Relaxed point defects in AlGe3ThY3O14 (R-3m)

Each is one defect in a periodic cell, named by the atoms that it adds and removes. Nearby atoms may have rearranged, and its site needn't be the most stable one. Unless it was free, the lattice is the bulk crystal's, which may come from another functional.

One O vacancy (Al4Ge12O55Th4Y12), relaxed in r2SCAN:
87
Lattice="0 8.1697 5.7528 7.0752 -4.0849 5.7528 7.0752 4.0849 -5.7528" pbc="T T T"
Th 10.607 2.048 -2.866
Ge 8.831 5.086 -2.878
Th 3.528 2.048 -2.836
Ge 7.057 2.032 -2.841
O 8.446 3.227 -2.383
O 5.629 3.273 -2.414
O 7.073 5.732 -2.447
O 4.989 5.345 -1.02
O 9.174 5.302 -1.039
O 7.03 1.616 -0.941
O 10.578 2.012 -0.657
O 7.088 8.162 -0.691
O 3.566 2.026 -0.603
Y 8.776 2.959 0.02
Y 5.19 3.33 -0.017
Y 7.175 6.129 -0.005
Y 5.34 9.172 0.042
O 7.074 4.1 0.673
O 1.362 0.818 1.028
O 12.689 0.82 1.014
O 3.51 4.538 1.028
O 10.652 4.47 0.99
O 4.981 6.994 1.047
O 9.178 6.955 1.002
O 7.047 10.572 1.047
O 8.465 0.832 1.056
O 3.429 0.3 2.365
O 10.616 0.387 2.442
O 2.114 2.864 2.416
O 9.234 2.872 2.408
O 12.054 2.869 2.447
O 4.992 3.008 2.365
O 7.086 6.54 2.471
O 5.63 9.004 2.491
O 8.492 8.975 2.471
Ge 5.396 0.97 2.729
Ge 10.626 4.092 2.846
Ge 8.866 1.046 2.913
Ge 12.383 1.035 2.86
Ge 3.548 4.106 2.875
Th 7.067 4.087 2.887
Ge 8.866 7.136 2.866
Ge 5.307 7.169 2.912
O 8.491 -0.818 3.325
O 2.11 5.305 3.306
O 9.201 5.298 3.278
O 12.055 5.295 3.303
O 3.517 7.785 3.339
O 10.625 7.765 3.278
O 5.598 -0.995 3.424
O 7.199 1.777 3.424
O 4.966 5.369 3.37
O 4.99 1.204 4.641
O 7.155 -2.469 4.743
O 9.253 1.166 4.743
O 3.533 3.701 4.714
O 10.607 3.721 4.728
O 1.403 7.304 4.733
O 8.586 7.297 4.736
O 12.693 7.335 4.728
O 5.653 7.401 4.812
O 7.084 4.131 5.096
Y 5.254 -0.965 5.723
Y 8.813 -1.003 5.733
Al 3.572 2.022 5.696
Y 7 2.06 5.723
Y 1.817 5.018 5.748
Y 8.915 5.038 5.747
Y 3.249 8.138 5.736
Al 7.221 8.085 5.676
Y 10.707 8.142 5.747
Al 10.606 2.085 5.763
Y 5.363 5.217 5.773
Al 14.11 8.154 5.763
O 7.053 0.013 6.413
O 3.523 6.121 6.425
O 10.639 6.112 6.472
O 4.993 2.837 6.743
O 9.172 2.898 6.767
O 7.049 6.55 6.809
O 7.08 2.423 8.199
O 5.668 4.864 8.161
O 8.51 4.91 8.195
Th 7.08 -0.003 8.612
Ge 5.307 3.048 8.599
Ge 8.833 3.055 8.612
Ge 7.065 6.096 8.666
